Relaxed crystal structures

Mg4Se3S (Pm-3m), relaxed in r2SCAN:
{"group": "Pm-3m", "cell": {"a": 5.4}, "sites": [["S", "1a", 0, 0, 0], ["Se", "3c", 0, 0.5, 0.5], ["Mg", "1b", 0.5, 0.5, 0.5], ["Mg", "3d", 0.5, 0, 0]]}

Ca4MgSe5 (I4/m), relaxed in r2SCAN:
{"group": "I4/m", "cell": {"a": 9.225, "c": 5.875}, "sites": [["Mg", "2a", 0, 0, 0], ["Ca", "8h", 0.2012, 0.4027, 0], ["Se", "2b", 0, 0, 0.5], ["Se", "8h", 0.2889, 0.095, 0]]}

Ca4MgTe3Se2 (C2/m), relaxed in r2SCAN:
{"group": "I2/m", "cell": {"a": 9.634, "b": 6.144, "c": 9.736, "beta": 90.68}, "sites": [["Mg", "2a", 0, 0, 0], ["Ca", "4i", 0.1846, 0, 0.4084], ["Ca", "4i", 0.6088, 0, 0.2044], ["Te", "2b", 0, 0.5, 0], ["Te", "4i", 0.2895, 0, 0.0979], ["Se", "4i", 0.9019, 0, 0.2927]]}

Ca4MgTe3Se2 (Cm), relaxed in r2SCAN:
{"group": "Im", "cell": {"a": 9.625, "b": 6.135, "c": 9.832, "beta": 91.15}, "sites": [["Mg", "2a", 0.992, 0, 0.0234], ["Ca", "2a", 0.1915, 0, 0.3992], ["Ca", "2a", 0.821, 0, 0.5869], ["Ca", "2a", 0.6089, 0, 0.1951], ["Ca", "2a", 0.3923, 0, 0.7863], ["Te", "2a", 0.5058, 0, 0.4931], ["Te", "2a", 0.2908, 0, 0.0871], ["Te", "2a", 0.715, 0, 0.8939], ["Se", "2a", 0.9038, 0, 0.2861], ["Se", "2a", 0.1057, 0, 0.6872]]}

Ca4MgTe3Se2 (Immm), relaxed in r2SCAN:
{"group": "Immm", "cell": {"a": 4.31, "b": 21.633, "c": 6.16}, "sites": [["Mg", "2a", 0, 0, 0], ["Ca", "4g", 0, 0.2042, 0], ["Ca", "4g", 0, 0.3947, 0], ["Te", "2c", 0.5, 0.5, 0], ["Te", "4h", 0, 0.4039, 0.5], ["Se", "4h", 0, 0.2023, 0.5]]}

Ca3MgTe2Se2 (Pmm2), relaxed in r2SCAN:
{"group": "Pmm2", "cell": {"a": 4.265, "b": 6.068, "c": 8.574}, "sites": [["Mg", "1a", 0, 0, 0], ["Ca", "1d", 0.5, 0.5, 0.2834], ["Ca", "1a", 0, 0, 0.5322], ["Ca", "1d", 0.5, 0.5, 0.7594], ["Te", "1b", 0, 0.5, 0.0176], ["Te", "1c", 0.5, 0, 0.2544], ["Se", "1b", 0, 0.5, 0.5234], ["Se", "1c", 0.5, 0, 0.7777]]}

Ca2MgTeSe2 (Immm), relaxed in r2SCAN:
{"group": "Immm", "cell": {"a": 4.202, "b": 12.598, "c": 5.926}, "sites": [["Mg", "2a", 0, 0, 0], ["Ca", "4g", 0, 0.32, 0], ["Te", "2c", 0.5, 0.5, 0], ["Se", "4h", 0, 0.3451, 0.5]]}

Ca4MgTe2Se3 (Imm2), relaxed in r2SCAN:
{"group": "Imm2", "cell": {"a": 4.251, "b": 6.043, "c": 21.337}, "sites": [["Mg", "2a", 0, 0, 0], ["Ca", "2a", 0, 0, 0.2122], ["Ca", "2a", 0, 0, 0.4047], ["Ca", "2a", 0, 0, 0.6171], ["Ca", "2a", 0, 0, 0.8123], ["Te", "2b", 0, 0.5, 0.602], ["Te", "2b", 0, 0.5, 0.0089], ["Se", "2b", 0, 0.5, 0.8083], ["Se", "2b", 0, 0.5, 0.2148], ["Se", "2b", 0, 0.5, 0.4118]]}

MgCdZn2Te2Se2 (P21212), relaxed in r2SCAN:
{"group": "P2_12_12", "cell": {"a": 12.279, "b": 6.064, "c": 6.034}, "sites": [["Mg", "2a", 0, 0, 0.7176], ["Cd", "2b", 0, 0.5, 0.2669], ["Zn", "4c", 0.2504, -0.0012, 0.265], ["Te", "4c", 0.1316, 0.2426, 0.9945], ["Se", "4c", 0.1357, 0.7534, 0.5039]]}

MgGaAsSe (Pmn21), relaxed in PBEsol:
{"group": "Pmn2_1", "cell": {"a": 4.05, "b": 8.267, "c": 5.846}, "sites": [["Ga", "2a", 0, 0.1043, 0], ["Mg", "2a", 0, 0.6308, -0.0122], ["As", "2a", 0, 0.8772, 0.2649], ["Se", "2a", 0, 0.3646, 0.219]]}

Ca7Mg2Te4Se5 (Imm2), relaxed in r2SCAN:
{"group": "Imm2", "cell": {"a": 4.259, "b": 6.055, "c": 38.462}, "sites": [["Mg", "2a", 0, 0, 0], ["Mg", "2a", 0, 0, 0.2224], ["Ca", "2a", 0, 0, 0.5634], ["Ca", "2a", 0, 0, 0.1186], ["Ca", "2a", 0, 0, 0.6698], ["Ca", "2a", 0, 0, 0.7875], ["Ca", "2a", 0, 0, 0.3399], ["Ca", "2a", 0, 0, 0.8956], ["Ca", "2a", 0, 0, 0.4463], ["Te", "2b", 0, 0.5, 0.0039], ["Te", "2b", 0, 0.5, 0.5568], ["Te", "2b", 0, 0.5, 0.2276], ["Te", "2b", 0, 0.5, 0.7788], ["Se", "2b", 0, 0.5, 0.117], ["Se", "2b", 0, 0.5, 0.6732], ["Se", "2b", 0, 0.5, 0.3416], ["Se", "2b", 0, 0.5, 0.8931], ["Se", "2b", 0, 0.5, 0.4508]]}

Ca7Mg2Te4Se5 (P-3m1), relaxed in r2SCAN:
{"group": "P-3m1", "cell": {"a": 4.266, "c": 31.374}, "sites": [["Ca", "1a", 0, 0, 0], ["Se", "2d", "1/3", "2/3", 0.054], ["Ca", "2d", "1/3", "2/3", 0.8923], ["Te", "2c", 0, 0, 0.17], ["Mg", "2d", "1/3", "2/3", 0.223], ["Te", "2d", "1/3", "2/3", 0.7239], ["Ca", "2c", 0, 0, 0.3384], ["Se", "2d", "1/3", "2/3", 0.3921], ["Ca", "2d", "1/3", "2/3", 0.5539], ["Se", "1b", 0, 0, 0.5]]}

Ca7Mg2Te4Se5 (R-3m), relaxed in r2SCAN:
{"group": "R-3m", "cell": {"a": 4.298, "c": 97.645}, "sites": [["Ca", "3a", 0, 0, 0], ["Te", "6c", 0, 0, 0.6862], ["Ca", "6c", 0, 0, 0.3727], ["Te", "6c", 0, 0, 0.058], ["Mg", "6c", 0, 0, 0.0844], ["Se", "6c", 0, 0, 0.764], ["Ca", "6c", 0, 0, 0.4489], ["Se", "6c", 0, 0, 0.1322], ["Ca", "6c", 0, 0, 0.8163], ["Se", "3b", 0, 0, 0.5]]}
